Relaxed structures from a DFT study of MgCp2 adsorbed on β-Si3N4(0001) with 6.0 OH and 6.0 NH per nm²

They can include metastable forms and reference structures, such as a clean host or a free molecule. Learned potentials proposed many of the starting structures, and made any amorphous part.

A slab (C10H46MgN60O9Si45), relaxed in r2SCAN+rVV10 with the first 60 atoms held:
171
Lattice="13.1581 0 0 -6.5791 11.3953 0 0 0 29" pbc="T T F"
H 10.907 0.976 5
H 6.859 1.361 5
H 1.971 1.461 5
H 4.328 4.775 5
H 0.28 5.159 5
H 8.55 5.26 5
H -2.251 8.573 5
H 6.859 8.957 5
H 1.971 9.058 5
H 4.546 1.866 5.36
H -0.657 2.727 5.36
H 9.268 3.005 5.359
H -2.033 5.664 5.36
H 5.922 6.525 5.36
H 2.689 6.803 5.359
H 4.546 9.463 5.36
H -0.657 10.323 5.36
H -3.89 10.602 5.359
N 8.772 0 6.197
Si 10.487 0.212 6.197
Si 7.731 1.379 6.197
Si 1.52 2.207 6.197
N -0.203 2.392 6.197
N 4.609 2.426 6.197
N 8.752 2.779 6.197
N 2.193 3.798 6.197
Si 3.908 4.011 6.197
Si 1.152 5.177 6.197
Si 8.099 6.006 6.197
N -1.97 6.225 6.197
N 6.376 6.191 6.197
N 2.173 6.577 6.197
N -4.386 7.597 6.197
Si -2.672 7.809 6.197
Si 7.731 8.975 6.197
Si 1.52 9.804 6.197
N -0.203 9.989 6.197
N 4.609 10.023 6.197
N -4.406 10.375 6.197
N 4.386 0 7.649
N 10.985 1.02 7.649
N 1.97 1.372 7.649
N 6.782 1.406 7.649
Si 5.059 1.591 7.649
Si -1.152 2.42 7.649
Si 9.251 3.586 7.649
N -2.193 3.799 7.649
N 4.406 4.818 7.649
N 0.203 5.205 7.649
N 8.549 5.171 7.649
Si -1.52 5.389 7.649
Si 5.427 6.218 7.649
Si 2.672 7.384 7.649
N 4.386 7.597 7.649
N -2.173 8.617 7.649
N 1.97 8.969 7.649
N 6.782 9.003 7.649
Si 5.059 9.188 7.649
Si -1.152 10.017 7.649
Si -3.908 11.183 7.649
N 8.771 0.005 9.121
Si 10.493 0.198 9.097
Si 7.739 1.393 9.102
Si 1.508 2.211 9.101
N -0.218 2.398 9.098
N 4.616 2.411 9.098
N 8.765 2.792 9.098
N 2.194 3.802 9.122
Si 3.914 3.997 9.097
Si 1.16 5.192 9.099
Si 8.082 6.006 9.098
N -1.96 6.214 9.1
N 6.356 6.186 9.1
N 2.184 6.593 9.101
N 8.771 7.592 9.113
Si -2.669 7.799 9.101
Si 7.735 8.979 9.094
Si 1.507 9.808 9.099
N -0.22 9.993 9.105
N 4.614 10.006 9.097
N -4.403 10.386 9.1
N 10.998 0.998 10.544
N 8.517 5.172 10.549
N 1.981 8.993 10.544
N 6.785 8.97 10.531
N 4.377 0.001 10.641
N 1.954 1.391 10.561
N 6.8 1.433 10.564
Si 5.076 1.574 10.551
Si -1.168 2.413 10.556
Si 9.25 3.609 10.556
N 4.42 4.785 10.553
N 0.223 5.229 10.553
Si -1.499 5.399 10.566
Si 5.415 6.201 10.565
Si 2.664 7.41 10.563
N -2.193 8.605 10.556
Si 5.074 9.174 10.556
Si -1.17 10 10.571
Si -3.925 11.195 10.566
N -2.19 3.81 10.656
N 4.383 7.588 10.664
N -0.151 9.984 11.936
N -4.455 10.326 11.93
Si 10.481 0.22 12.01
Si 7.748 1.361 12.02
Si 1.52 2.225 12.014
N -0.174 2.44 11.963
N 4.573 2.428 11.973
N 8.783 2.726 11.952
Si 3.895 4.017 12.014
Si 1.154 5.166 12.018
Si 8.11 6.006 12.018
N 6.403 6.199 11.979
N -2.013 6.264 11.966
N 2.176 6.539 11.968
Si -2.709 7.836 12.021
Si 7.714 8.954 12.001
Si 1.532 9.815 12.017
N 4.572 10.039 11.959
N 8.753 7.59 12.14
N 8.779 0.004 12.162
N 2.197 3.8 12.16
H 4.066 1.787 12.582
H 9.555 2.647 12.612
H -0.49 3.148 12.625
H -2.455 5.64 12.64
H 2.935 6.475 12.645
H 6.104 6.922 12.635
H 4.126 9.419 12.634
H -0.656 9.974 12.816
H -4.31 10.836 12.797
H 5.938 1.968 13.066
H 11.883 1.374 13.234
H 5.276 5.187 13.241
O 10.961 1.08 13.308
O 1.98 1.302 13.281
O 6.758 1.485 13.342
H 8.434 4.241 13.293
O 4.364 4.861 13.329
O 0.178 5.124 13.326
O 8.639 5.188 13.329
H -0.53 5.786 13.274
H 1.812 8.065 13.307
O -2.166 8.644 13.341
O 6.761 8.92 13.327
O 2.044 9.005 13.34
H 6.058 9.586 13.294
H 4.426 0.04 13.684
H -2.83 8.912 13.983
H 2.312 1.665 14.113
C 4.504 0.331 14.723
H 4.076 2.552 14.737
H 9.312 2.624 14.736
H 2.885 11.379 15.181
C 4.304 1.633 15.266
Mg 6.643 1.151 15.486
C 8.851 2.094 15.555
H -1.483 9.812 15.7
C 8.942 0.702 15.794
C -1.72 10.864 15.784
C 8.114 2.681 16.611
C 4.51 1.547 16.667
H 7.891 3.732 16.723
C 4.848 0.222 16.981
C 8.277 0.433 17.018
H 4.44 2.371 17.362
C 7.774 1.653 17.523
H 1.598 10.857 17.482
H -1.487 11.242 17.963
H 7.208 1.776 18.433

A slab (C10H46MgN60O9Si45), relaxed in r2SCAN+rVV10 with the first 60 atoms held:
171
Lattice="13.1581 0 0 -6.5791 11.3953 0 0 0 29" pbc="T T F"
H 10.907 0.976 5
H 6.859 1.361 5
H 1.971 1.461 5
H 4.328 4.775 5
H 0.28 5.159 5
H 8.55 5.26 5
H -2.251 8.573 5
H 6.859 8.957 5
H 1.971 9.058 5
H 4.546 1.866 5.36
H -0.657 2.727 5.36
H 9.268 3.005 5.359
H -2.033 5.664 5.36
H 5.922 6.525 5.36
H 2.689 6.803 5.359
H 4.546 9.463 5.36
H -0.657 10.323 5.36
H -3.89 10.602 5.359
N 8.772 0 6.197
Si 10.487 0.212 6.197
Si 7.731 1.379 6.197
Si 1.52 2.207 6.197
N -0.203 2.392 6.197
N 4.609 2.426 6.197
N 8.752 2.779 6.197
N 2.193 3.798 6.197
Si 3.908 4.011 6.197
Si 1.152 5.177 6.197
Si 8.099 6.006 6.197
N -1.97 6.225 6.197
N 6.376 6.191 6.197
N 2.173 6.577 6.197
N -4.386 7.597 6.197
Si -2.672 7.809 6.197
Si 7.731 8.975 6.197
Si 1.52 9.804 6.197
N -0.203 9.989 6.197
N 4.609 10.023 6.197
N -4.406 10.375 6.197
N 4.386 0 7.649
N 10.985 1.02 7.649
N 1.97 1.372 7.649
N 6.782 1.406 7.649
Si 5.059 1.591 7.649
Si -1.152 2.42 7.649
Si 9.251 3.586 7.649
N -2.193 3.799 7.649
N 4.406 4.818 7.649
N 0.203 5.205 7.649
N 8.549 5.171 7.649
Si -1.52 5.389 7.649
Si 5.427 6.218 7.649
Si 2.672 7.384 7.649
N 4.386 7.597 7.649
N -2.173 8.617 7.649
N 1.97 8.969 7.649
N 6.782 9.003 7.649
Si 5.059 9.188 7.649
Si -1.152 10.017 7.649
Si -3.908 11.183 7.649
N 8.772 0 9.122
Si 10.493 0.198 9.099
Si 7.74 1.391 9.098
Si 1.51 2.212 9.1
N -0.218 2.395 9.102
N 4.615 2.414 9.097
N 8.769 2.789 9.099
N 2.193 3.803 9.12
Si 3.913 3.999 9.097
Si 1.159 5.192 9.097
Si 8.085 6.006 9.099
N -1.967 6.206 9.098
N 6.358 6.191 9.1
N 2.185 6.592 9.1
N -4.384 7.594 9.118
Si -2.665 7.797 9.101
Si 7.739 8.982 9.097
Si 1.501 9.807 9.098
N -0.224 9.995 9.102
N 4.614 10.006 9.1
N -4.399 10.388 9.1
N 6.8 1.432 10.549
N 4.413 4.797 10.549
N 0.217 5.233 10.547
N 8.52 5.167 10.549
N 6.793 8.982 10.539
N 10.996 0.994 10.552
N 1.965 1.392 10.552
Si 5.077 1.589 10.558
Si -1.158 2.401 10.568
Si 9.249 3.601 10.561
Si -1.506 5.388 10.563
Si 5.415 6.206 10.562
Si 2.664 7.408 10.561
N -2.164 8.592 10.553
N 1.94 8.976 10.55
Si 5.082 9.18 10.56
Si -1.173 10.006 10.567
Si -3.921 11.198 10.566
N 4.383 0.007 10.655
N -2.188 3.795 10.667
N 4.382 7.596 10.663
N -4.444 10.319 11.921
Si 10.471 0.218 12.016
Si 7.73 1.359 12.015
Si 1.547 2.216 12.013
N -0.157 2.411 11.975
N 4.571 2.451 11.966
N 8.765 2.729 11.969
Si 3.887 4.026 12.013
Si 1.148 5.17 12.011
Si 8.113 6.008 12.018
N -2.022 6.245 11.965
N 6.406 6.208 11.975
N 2.179 6.541 11.97
Si -2.699 7.834 12.029
Si 7.728 8.95 12.011
Si 1.531 9.816 12.017
N -0.17 10.022 11.969
N 4.571 10.04 11.966
N 8.772 0.001 12.15
N 2.187 3.812 12.149
N 8.765 7.585 12.148
H 4.09 1.82 12.609
H 9.54 2.629 12.623
H -0.47 3.113 12.644
H -2.497 5.624 12.62
H 2.957 6.438 12.623
H 6.112 6.936 12.627
H 4.118 9.417 12.633
H -0.487 10.721 12.64
H -4.061 10.657 12.796
H 6.009 1.965 13.208
H 8.451 4.214 13.216
H 5.258 5.209 13.236
H -0.584 5.791 13.176
H 1.872 8.03 13.225
O 10.923 1.082 13.329
O 2.141 1.326 13.251
O 6.746 1.339 13.317
H 11.854 1.355 13.291
O 4.345 4.887 13.325
O 0.155 5.167 13.309
O 8.631 5.164 13.317
O 6.753 8.912 13.322
H -1.301 8.97 13.262
O 2.052 8.981 13.321
H 6.053 9.58 13.26
O -2.209 8.644 13.351
H 2.031 1.691 14.146
H -0.882 3.312 15.049
C -0.076 2.714 15.449
H 1.63 4.148 15.428
C 1.252 3.165 15.663
H 12.119 0.737 15.82
C -0.158 1.361 15.87
C 1.992 2.085 16.221
C 1.118 0.971 16.346
H 3.037 2.109 16.5
H -5.194 11.388 16.716
Mg 0.315 2.668 17.739
H -0.666 5.366 18.7
H 10.771 3.316 18.941
C -0.435 4.386 19.092
C -1.344 3.305 19.219
C 0.825 3.961 19.585
H 1.721 4.562 19.639
C -0.645 2.21 19.791
H 12.093 1.244 20.028
C 0.695 2.616 20.017
H 1.475 2.013 20.459

A slab (C10H46MgN60O9Si45), relaxed in r2SCAN+rVV10 with the first 60 atoms held:
171
Lattice="13.1581 0 0 -6.5791 11.3953 0 0 0 29" pbc="T T F"
H 10.907 0.976 5
H 6.859 1.361 5
H 1.971 1.461 5
H 4.328 4.775 5
H 0.28 5.159 5
H 8.55 5.26 5
H -2.251 8.573 5
H 6.859 8.957 5
H 1.971 9.058 5
H 4.546 1.866 5.36
H -0.657 2.727 5.36
H 9.268 3.005 5.359
H -2.033 5.664 5.36
H 5.922 6.525 5.36
H 2.689 6.803 5.359
H 4.546 9.463 5.36
H -0.657 10.323 5.36
H -3.89 10.602 5.359
N 8.772 0 6.197
Si 10.487 0.212 6.197
Si 7.731 1.379 6.197
Si 1.52 2.207 6.197
N -0.203 2.392 6.197
N 4.609 2.426 6.197
N 8.752 2.779 6.197
N 2.193 3.798 6.197
Si 3.908 4.011 6.197
Si 1.152 5.177 6.197
Si 8.099 6.006 6.197
N -1.97 6.225 6.197
N 6.376 6.191 6.197
N 2.173 6.577 6.197
N -4.386 7.597 6.197
Si -2.672 7.809 6.197
Si 7.731 8.975 6.197
Si 1.52 9.804 6.197
N -0.203 9.989 6.197
N 4.609 10.023 6.197
N -4.406 10.375 6.197
N 4.386 0 7.649
N 10.985 1.02 7.649
N 1.97 1.372 7.649
N 6.782 1.406 7.649
Si 5.059 1.591 7.649
Si -1.152 2.42 7.649
Si 9.251 3.586 7.649
N -2.193 3.799 7.649
N 4.406 4.818 7.649
N 0.203 5.205 7.649
N 8.549 5.171 7.649
Si -1.52 5.389 7.649
Si 5.427 6.218 7.649
Si 2.672 7.384 7.649
N 4.386 7.597 7.649
N -2.173 8.617 7.649
N 1.97 8.969 7.649
N 6.782 9.003 7.649
Si 5.059 9.188 7.649
Si -1.152 10.017 7.649
Si -3.908 11.183 7.649
N 8.772 0.001 9.122
Si 10.494 0.195 9.099
Si 7.74 1.392 9.098
Si 1.503 2.207 9.098
N -0.223 2.394 9.101
N 4.612 2.411 9.099
N 8.766 2.792 9.1
N 2.189 3.796 9.12
Si 3.909 3.999 9.099
Si 1.159 5.188 9.098
Si 8.088 6.01 9.098
N -1.962 6.209 9.1
N 6.36 6.191 9.101
N 2.182 6.589 9.098
N -4.385 7.601 9.118
Si -2.665 7.796 9.098
Si 7.738 8.988 9.102
Si 1.504 9.807 9.097
N -0.221 9.997 9.098
N 4.614 10.003 9.101
N -4.394 10.389 9.098
N 6.798 1.431 10.55
N 8.56 5.192 10.541
N -2.156 8.59 10.55
N 10.995 0.989 10.553
N 1.938 1.372 10.55
Si 5.077 1.589 10.561
Si -1.167 2.401 10.564
Si 9.247 3.612 10.561
N 4.396 4.798 10.552
N 0.22 5.226 10.552
Si -1.502 5.385 10.563
Si 5.42 6.197 10.569
Si 2.666 7.402 10.558
N 1.937 8.972 10.55
N 6.8 9.026 10.555
Si 5.08 9.174 10.564
Si -1.167 10.005 10.559
Si -3.916 11.197 10.562
N 4.384 0.003 10.658
N -2.189 3.796 10.663
N 4.382 7.591 10.652
N 6.439 6.193 11.926
Si 10.467 0.216 12.018
Si 7.732 1.366 12.015
Si 1.529 2.21 12.016
N -0.174 2.413 11.975
N 4.558 2.44 11.97
N 8.759 2.737 11.964
Si 3.886 4.019 12.009
Si 1.152 5.159 12.017
Si 8.117 6.019 12.013
N -2.004 6.241 11.975
N 2.178 6.535 11.97
Si -2.682 7.821 12.019
Si 7.725 8.945 12.029
Si 1.529 9.818 12.013
N -0.173 10.029 11.967
N 4.56 10.032 11.969
N -4.395 10.322 11.963
N 8.768 0.002 12.152
N 2.184 3.791 12.153
N -4.375 7.598 12.153
H 4.079 1.812 12.616
H 9.521 2.662 12.636
H -0.476 3.134 12.63
H -2.489 5.621 12.625
H 2.958 6.454 12.624
H 4.097 9.401 12.622
H -3.622 10.227 12.622
H -0.475 10.75 12.621
H 5.952 6.345 12.803
H 1.879 0.422 13.223
H 11.847 1.395 13.234
H 6.016 1.976 13.215
O 4.408 4.932 13.248
H -0.57 5.756 13.219
H 1.885 8.02 13.199
H -1.298 9.012 13.22
H 6.027 9.587 13.232
O 10.934 1.076 13.325
O 6.745 1.34 13.316
O 2.053 1.374 13.318
H 8.404 4.256 13.275
O 0.172 5.135 13.325
O 8.637 5.196 13.328
O -2.209 8.688 13.32
O 2.031 8.976 13.319
O 6.775 8.979 13.351
H 4.021 4.862 14.133
H 4.115 8.459 14.746
C 4.189 7.485 15.207
H 2.045 6.886 15.415
H 6.386 7.195 15.426
C 3.091 6.659 15.56
C 5.384 6.823 15.588
C 3.61 5.479 16.162
C 5.029 5.587 16.182
H 3.027 4.657 16.552
H 5.717 4.845 16.561
Mg 4.185 7.306 17.52
H 2.815 9.868 18.36
H 5.495 9.831 18.554
C 3.409 9.075 18.789
C 4.824 9.055 18.891
H 1.872 7.599 19.449
C 2.912 7.876 19.36
C 5.201 7.843 19.525
C 4.019 7.114 19.815
H 6.21 7.537 19.76
H 3.97 6.157 20.314

A slab (C10H46MgN60O9Si45), relaxed in r2SCAN+rVV10 with the first 60 atoms held:
171
Lattice="13.1581 0 0 -6.5791 11.3953 0 0 0 29" pbc="T T F"
H 10.907 0.976 5
H 6.859 1.361 5
H 1.971 1.461 5
H 4.328 4.775 5
H 0.28 5.159 5
H 8.55 5.26 5
H -2.251 8.573 5
H 6.859 8.957 5
H 1.971 9.058 5
H 4.546 1.866 5.36
H -0.657 2.727 5.36
H 9.268 3.005 5.359
H -2.033 5.664 5.36
H 5.922 6.525 5.36
H 2.689 6.803 5.359
H 4.546 9.463 5.36
H -0.657 10.323 5.36
H -3.89 10.602 5.359
N 8.772 0 6.197
Si 10.487 0.212 6.197
Si 7.731 1.379 6.197
Si 1.52 2.207 6.197
N -0.203 2.392 6.197
N 4.609 2.426 6.197
N 8.752 2.779 6.197
N 2.193 3.798 6.197
Si 3.908 4.011 6.197
Si 1.152 5.177 6.197
Si 8.099 6.006 6.197
N -1.97 6.225 6.197
N 6.376 6.191 6.197
N 2.173 6.577 6.197
N -4.386 7.597 6.197
Si -2.672 7.809 6.197
Si 7.731 8.975 6.197
Si 1.52 9.804 6.197
N -0.203 9.989 6.197
N 4.609 10.023 6.197
N -4.406 10.375 6.197
N 4.386 0 7.649
N 10.985 1.02 7.649
N 1.97 1.372 7.649
N 6.782 1.406 7.649
Si 5.059 1.591 7.649
Si -1.152 2.42 7.649
Si 9.251 3.586 7.649
N -2.193 3.799 7.649
N 4.406 4.818 7.649
N 0.203 5.205 7.649
N 8.549 5.171 7.649
Si -1.52 5.389 7.649
Si 5.427 6.218 7.649
Si 2.672 7.384 7.649
N 4.386 7.597 7.649
N -2.173 8.617 7.649
N 1.97 8.969 7.649
N 6.782 9.003 7.649
Si 5.059 9.188 7.649
Si -1.152 10.017 7.649
Si -3.908 11.183 7.649
Si 10.493 0.196 9.097
Si 7.741 1.389 9.097
Si 1.507 2.212 9.098
N -0.219 2.394 9.099
N 4.616 2.414 9.097
N 8.765 2.79 9.098
N 2.193 3.801 9.116
Si 3.913 4 9.097
Si 1.161 5.191 9.096
Si 8.084 6.007 9.1
N -1.965 6.209 9.096
N 6.358 6.194 9.099
N 2.184 6.592 9.101
N -4.381 7.596 9.124
Si -2.662 7.797 9.103
Si 7.738 8.982 9.099
Si 1.502 9.806 9.099
N -0.224 9.996 9.104
N 4.615 10.003 9.101
N -4.397 10.387 9.101
N 2.193 11.393 9.118
N 10.995 0.991 10.548
N 6.8 1.426 10.548
N 4.412 4.8 10.546
N 0.218 5.227 10.543
N 6.795 8.98 10.544
N 1.955 1.39 10.553
Si 5.079 1.594 10.561
Si -1.166 2.401 10.561
Si 9.245 3.605 10.561
N 8.518 5.172 10.551
Si -1.503 5.381 10.554
Si 5.414 6.208 10.563
Si 2.658 7.405 10.567
N -2.158 8.591 10.564
N 1.931 8.973 10.554
Si 5.081 9.177 10.564
Si -1.174 10.014 10.564
Si -3.923 11.201 10.568
N 4.382 0.011 10.657
N 10.965 3.794 10.653
N 4.378 7.595 10.666
N -2.028 6.23 11.947
N -4.434 10.317 11.924
Si 10.469 0.216 12.013
Si 7.736 1.363 12.011
Si 1.532 2.23 12.004
N -0.17 2.425 11.968
N 4.577 2.459 11.964
N 8.763 2.733 11.967
Si 3.889 4.029 12.01
Si 1.142 5.165 12.01
Si 8.112 6.007 12.023
N 6.41 6.217 11.97
N 2.161 6.543 11.976
Si -2.692 7.808 12.024
Si 7.731 8.952 12.016
Si 1.529 9.814 12.021
N -0.184 10.022 11.987
N 4.571 10.039 11.966
N 2.19 3.811 12.136
N 2.19 11.392 12.135
N 8.774 7.588 12.175
H 4.149 1.829 12.64
H 9.531 2.642 12.632
H -0.48 3.143 12.623
H -2.465 5.6 12.616
H 2.929 6.45 12.641
H 6.102 6.923 12.637
H 4.128 9.418 12.642
H -0.459 10.772 12.626
H -4.08 10.674 12.803
H -1.257 9.067 13.062
H 8.429 4.217 13.249
O 10.921 1.087 13.317
O 2.056 1.328 13.26
O 6.776 1.309 13.326
H 11.841 1.387 13.253
H 6.058 1.958 13.324
O 4.33 4.893 13.323
O 0.171 5.081 13.318
H 5.252 5.191 13.277
O 8.618 5.166 13.326
H -0.536 5.742 13.338
H 1.844 8.046 13.276
O -2.094 8.613 13.337
O 6.764 8.918 13.332
O 2.046 8.993 13.331
H 6.062 9.584 13.286
H -2.273 11.347 13.704
H 2.182 1.709 14.134
H -2.5 5.843 14.655
C -2.389 11.136 14.758
H -4.588 10.728 14.969
H 0.013 6.674 15.309
C -3.602 10.792 15.411
C -2.203 6.421 15.516
Mg -2.235 8.815 15.534
H -0.304 11.317 15.518
C -1.343 11.089 15.708
C -0.899 6.859 15.859
C -3.087 6.821 16.546
H 9.01 6.617 16.58
C -3.301 10.573 16.778
C -1.916 10.757 16.959
C -0.981 7.511 17.114
C -2.326 7.481 17.539
H -4.013 10.303 17.544
H -0.154 7.956 17.648
H -1.379 10.648 17.889
H -2.713 7.914 18.448

A slab (H36N60O9Si45), relaxed in r2SCAN+rVV10 with the first 60 atoms held:
150
Lattice="13.1581 0 0 -6.5791 11.3953 0 0 0 25" pbc="T T F"
H 10.907 0.976 5
H 6.859 1.361 5
H 1.971 1.461 5
H 4.328 4.775 5
H 0.28 5.159 5
H 8.55 5.26 5
H -2.251 8.573 5
H 6.859 8.957 5
H 1.971 9.058 5
H 4.546 1.866 5.36
H -0.657 2.727 5.36
H 9.268 3.005 5.359
H -2.033 5.664 5.36
H 5.922 6.525 5.36
H 2.689 6.803 5.359
H 4.546 9.463 5.36
H -0.657 10.323 5.36
H -3.89 10.602 5.359
N 8.772 0 6.197
Si 10.487 0.212 6.197
Si 7.731 1.379 6.197
Si 1.52 2.207 6.197
N -0.203 2.392 6.197
N 4.609 2.426 6.197
N 8.752 2.779 6.197
N 2.193 3.798 6.197
Si 3.908 4.011 6.197
Si 1.152 5.177 6.197
Si 8.099 6.006 6.197
N -1.97 6.225 6.197
N 6.376 6.191 6.197
N 2.173 6.577 6.197
N -4.386 7.597 6.197
Si -2.672 7.809 6.197
Si 7.731 8.975 6.197
Si 1.52 9.804 6.197
N -0.203 9.989 6.197
N 4.609 10.023 6.197
N -4.406 10.375 6.197
N 4.386 0 7.649
N 10.985 1.02 7.649
N 1.97 1.372 7.649
N 6.782 1.406 7.649
Si 5.059 1.591 7.649
Si -1.152 2.42 7.649
Si 9.251 3.586 7.649
N -2.193 3.799 7.649
N 4.406 4.818 7.649
N 0.203 5.205 7.649
N 8.549 5.171 7.649
Si -1.52 5.389 7.649
Si 5.427 6.218 7.649
Si 2.672 7.384 7.649
N 4.386 7.597 7.649
N -2.173 8.617 7.649
N 1.97 8.969 7.649
N 6.782 9.003 7.649
Si 5.059 9.188 7.649
Si -1.152 10.017 7.649
Si -3.908 11.183 7.649
N 8.773 0.003 9.116
Si 10.492 0.199 9.098
Si 7.739 1.391 9.1
Si 1.508 2.213 9.098
N -0.218 2.398 9.101
N 4.614 2.41 9.098
N 8.768 2.791 9.099
N 2.193 3.803 9.122
Si 3.914 3.996 9.096
Si 1.16 5.193 9.098
Si 8.082 6.005 9.098
N -1.965 6.211 9.1
N 6.357 6.189 9.1
N 2.184 6.592 9.1
N 8.771 7.592 9.117
Si -2.67 7.799 9.101
Si 7.736 8.98 9.095
Si 1.507 9.809 9.098
N -0.221 9.991 9.103
N 4.616 10.007 9.098
N -4.403 10.387 9.1
N 11 0.995 10.549
N 4.412 4.794 10.548
N 0.217 5.23 10.549
N 8.519 5.169 10.549
N 1.975 8.99 10.541
N 6.788 8.979 10.536
N 1.96 1.39 10.556
N 6.8 1.427 10.551
Si 5.081 1.58 10.559
Si -1.166 2.406 10.562
Si 9.244 3.599 10.564
Si -1.505 5.393 10.564
Si 5.413 6.204 10.562
Si 2.663 7.412 10.561
N -2.189 8.605 10.555
Si 5.075 9.179 10.559
Si -1.165 10.003 10.571
Si -3.918 11.196 10.562
N 4.38 0.002 10.651
N -2.192 3.802 10.667
N 4.383 7.592 10.663
N -0.149 9.973 11.933
N -4.466 10.337 11.927
Si 10.473 0.219 12.015
Si 7.723 1.346 12.026
Si 1.538 2.228 12
N -0.165 2.424 11.973
N 4.567 2.449 11.959
N 8.76 2.724 11.966
Si 3.89 4.024 12.01
Si 1.148 5.174 12.012
Si 8.107 6.006 12.014
N 6.402 6.203 11.976
N -2.02 6.257 11.967
N 2.172 6.544 11.966
Si -2.705 7.838 12.014
Si 7.716 8.955 12.005
Si 1.535 9.814 12.015
N 4.577 10.04 11.967
N 8.755 7.589 12.149
N 2.2 11.394 12.145
N 2.188 3.812 12.154
H 4.14 1.81 12.626
H 9.531 2.628 12.625
H -0.469 3.156 12.616
H -2.492 5.632 12.621
H 2.933 6.471 12.639
H 6.104 6.927 12.63
H 4.112 9.419 12.629
H -0.627 10.172 12.804
H -4.127 10.716 12.802
H 11.861 1.399 13.213
H 8.463 4.222 13.229
H 5.262 5.194 13.243
H -0.562 5.773 13.231
O 10.946 1.088 13.315
O 2.072 1.361 13.306
O 6.77 1.364 13.346
H 6.052 2.009 13.258
O 4.347 4.875 13.327
O 0.164 5.131 13.317
O 8.636 5.175 13.318
H 1.822 8.061 13.291
O -2.197 8.685 13.328
O 6.758 8.918 13.329
O 2.064 8.998 13.329
H 6.042 9.57 13.265
H 2.111 1.883 14.113
H -2.787 8.603 14.083
